Relaxed structures: Pmc21 ScAlN2(010) [wurtzite (10-10)] on Pna21 MgSiN2(100)

2 cells of ScAlN2(010) on 1 of MgSiN2(100), with [001] along [001]; the film is strained by +0.8% and −3.0% in the plane and +1.0% along its normal. The learned potential PET-MAD placed the film on the substrate, for up to three pairs of terminations. DFT then relaxed up to 6 Å on each side of the interface, with the rest of the substrate held and the rest of the film rigid, and the same atoms of each slab alone.

The strained slab of Pmc21 ScAlN2(010) [wurtzite (10-10)] alone (16 Al, 32 N and 16 Sc atoms), relaxed in r2SCAN+rVV10:
64
Lattice="4.9739 0 0 0 6.4453 0 0 0 35.84" pbc="T T F"
N 0.415 0.827 7.126
Sc 2.446 0.827 7.082
N 0.415 4.05 7.126
Sc 2.446 4.05 7.082
Al 4.925 2.439 7.995
Al 4.925 5.661 7.995
N 3 2.439 8.146
N 3 5.661 8.146
N 0.507 2.439 9.802
N 0.507 5.661 9.802
Al 2.378 2.438 9.932
Al 2.378 5.661 9.932
N 2.81 0.827 10.87
Sc 4.955 0.827 10.917
N 2.81 4.05 10.87
Sc 4.955 4.05 10.917
N 0.32 0.816 13.028
Sc 2.468 0.814 12.983
N 0.32 4.039 13.028
Sc 2.468 4.037 12.983
Al 4.876 2.423 13.987
Al 4.876 5.646 13.987
N 3.001 2.424 14.117
N 3.001 5.647 14.117
N 0.514 2.426 15.749
N 0.514 5.649 15.749
Al 2.391 2.424 15.881
Al 2.391 5.646 15.881
N 2.805 0.818 16.84
N 2.805 4.041 16.84
Sc 4.957 0.815 16.885
Sc 4.957 4.037 16.885
N 0.32 0.816 19.001
Sc 2.468 0.814 18.956
N 0.32 4.039 19.001
Sc 2.468 4.037 18.956
Al 4.876 2.423 19.959
Al 4.876 5.646 19.959
N 3.001 2.424 20.09
N 3.001 5.647 20.09
N 0.514 2.426 21.722
N 0.514 5.649 21.722
Al 2.391 2.424 21.854
Al 2.391 5.646 21.854
N 2.805 0.818 22.813
N 2.805 4.041 22.813
Sc 4.957 0.815 22.858
Sc 4.957 4.037 22.858
Sc 2.469 0.819 24.921
Sc 2.469 4.042 24.921
N 0.323 0.82 24.966
N 0.323 4.042 24.966
Al 4.872 2.431 25.905
Al 4.872 5.653 25.905
N 3.003 2.43 26.037
N 3.003 5.653 26.037
N 0.527 2.429 27.685
N 0.527 5.652 27.685
Al 2.446 2.428 27.846
Al 2.446 5.651 27.846
N 2.895 0.816 28.719
Sc 4.928 0.818 28.74
N 2.895 4.039 28.719
Sc 4.928 4.041 28.74
